Relaxed crystal structures

LiAl2Te3I (Cm), relaxed in HSEsol:
{"group": "Cm", "cell": {"a": 14.034, "b": 4.169, "c": 7.777, "beta": 98.64}, "sites": [["Li", "2a", 0, 0, 0], ["Al", "2a", 0.2456, 0, 0.7284], ["Al", "2a", 0.4926, 0, 0.4951], ["Te", "2a", 0.4316, 0, 0.7948], ["Te", "2a", 0.6844, 0, 0.5338], ["Te", "2a", 0.9322, 0, 0.3123], ["I", "2a", 0.1952, 0, 0.029]]}

NaLiTe (Pnma), relaxed in HSEsol:
{"group": "Pnma", "cell": {"a": 7.617, "b": 4.544, "c": 8.245}, "sites": [["Na", "4c", 0.015, 0.25, 0.6844], ["Li", "4c", 0.1425, 0.25, 0.0708], ["Te", "4c", 0.2754, 0.25, 0.3911]]}

Li5Te2I (P3m1), relaxed in HSEsol:
{"group": "P3m1", "cell": {"a": 4.541, "c": 11.156}, "sites": [["I", "1a", 0, 0, 0], ["Te", "1b", "1/3", "2/3", 0.3233], ["Te", "1c", "2/3", "1/3", 0.6609], ["Li", "1a", 0, 0, 0.2538], ["Li", "1a", 0, 0, 0.7399], ["Li", "1b", "1/3", "2/3", 0.0752], ["Li", "1b", "1/3", "2/3", 0.5813], ["Li", "1c", "2/3", "1/3", 0.4168]]}

Li5Te2Br (P3m1), relaxed in HSEsol:
{"group": "P3m1", "cell": {"a": 4.494, "c": 10.635}, "sites": [["Br", "1a", 0, 0, 0], ["Te", "1b", "1/3", "2/3", 0.3135], ["Te", "1c", "2/3", "1/3", 0.6689], ["Li", "1a", 0, 0, 0.2398], ["Li", "1a", 0, 0, 0.7535], ["Li", "1b", "1/3", "2/3", 0.0481], ["Li", "1b", "1/3", "2/3", 0.5828], ["Li", "1c", "2/3", "1/3", 0.412]]}

Li5Te2Cl (P3m1), relaxed in HSEsol:
{"group": "P3m1", "cell": {"a": 4.465, "c": 10.273}, "sites": [["Cl", "1a", 0, 0, 0], ["Te", "1b", "1/3", "2/3", 0.309], ["Te", "1c", "2/3", "1/3", 0.6776], ["Li", "1a", 0, 0, 0.2296], ["Li", "1a", 0, 0, 0.7657], ["Li", "1b", "1/3", "2/3", 0.032], ["Li", "1b", "1/3", "2/3", 0.586], ["Li", "1c", "2/3", "1/3", 0.4104]]}

Li5Te2Cl (Imm2), relaxed in HSEsol:
{"group": "Imm2", "cell": {"a": 4.488, "b": 12.806, "c": 6.241}, "sites": [["Cl", "2a", 0, 0, 0.03], ["Te", "4d", 0, 0.3346, -0.0107], ["Li", "2b", 0, 0.5, 0.7163], ["Li", "4d", 0, 0.1681, 0.2503], ["Li", "4d", 0, 0.1496, 0.7485]]}

Li5Te2Br (R3m), relaxed in HSEsol:
{"group": "R3m", "cell": {"a": 4.495, "c": 31.172}, "sites": [["Br", "3a", 0, 0, 0], ["Te", "3a", 0, 0, 0.773], ["Te", "3a", 0, 0, 0.5608], ["Li", "3a", 0, 0, 0.6802], ["Li", "3a", 0, 0, 0.0804], ["Li", "3a", 0, 0, 0.4722], ["Li", "3a", 0, 0, 0.8634], ["Li", "3a", 0, 0, 0.2543]]}

Li5Te2I (R3m), relaxed in HSEsol:
{"group": "R3m", "cell": {"a": 4.533, "c": 32.919}, "sites": [["I", "3a", 0, 0, 0], ["Te", "3a", 0, 0, 0.7766], ["Te", "3a", 0, 0, 0.5574], ["Li", "3a", 0, 0, 0.6925], ["Li", "3a", 0, 0, 0.0854], ["Li", "3a", 0, 0, 0.4744], ["Li", "3a", 0, 0, 0.8634], ["Li", "3a", 0, 0, 0.2513]]}

Li5Te2Br (Imm2), relaxed in HSEsol:
{"group": "Imm2", "cell": {"a": 4.507, "b": 4.535, "c": 18.572}, "sites": [["Br", "2a", 0, 0, 0], ["Te", "2a", 0, 0, 0.6531], ["Te", "2a", 0, 0, 0.3285], ["Li", "2b", 0, 0.5, 0.068], ["Li", "2b", 0, 0.5, 0.5779], ["Li", "2b", 0, 0.5, 0.244], ["Li", "2b", 0, 0.5, 0.7514], ["Li", "2b", 0, 0.5, 0.4029]]}

Li5CuTe3 (P3m1), relaxed in HSEsol:
{"group": "P3m1", "cell": {"a": 4.48, "c": 11.006}, "sites": [["Te", "1a", 0, 0, 0], ["Te", "1b", "1/3", "2/3", 0.3219], ["Te", "1c", "2/3", "1/3", 0.6626], ["Cu", "1b", "1/3", "2/3", 0.0772], ["Li", "1a", 0, 0, 0.242], ["Li", "1a", 0, 0, 0.7474], ["Li", "1b", "1/3", "2/3", 0.5768], ["Li", "1c", "2/3", "1/3", 0.4087], ["Li", "1c", "2/3", "1/3", 0.9177]]}

LiGaTe2 (I-42d), relaxed in HSEsol:
{"group": "I-42d", "cell": {"a": 6.303, "c": 11.703}, "sites": [["Li", "4a", 0, 0, 0], ["Ga", "4b", 0, 0, 0.5], ["Te", "8d", 0.2664, 0.25, 0.125]]}

Li5Te2Br (R3m), relaxed in HSEsol:
{"group": "R3m", "cell": {"a": 4.489, "c": 31.745}, "sites": [["Br", "3a", 0, 0, 0], ["Te", "3a", 0, 0, 0.7722], ["Te", "3a", 0, 0, 0.5574], ["Li", "3a", 0, 0, 0.6821], ["Li", "3a", 0, 0, 0.0799], ["Li", "3a", 0, 0, 0.4702], ["Li", "3a", 0, 0, 0.1969], ["Li", "3a", 0, 0, 0.9194]]}
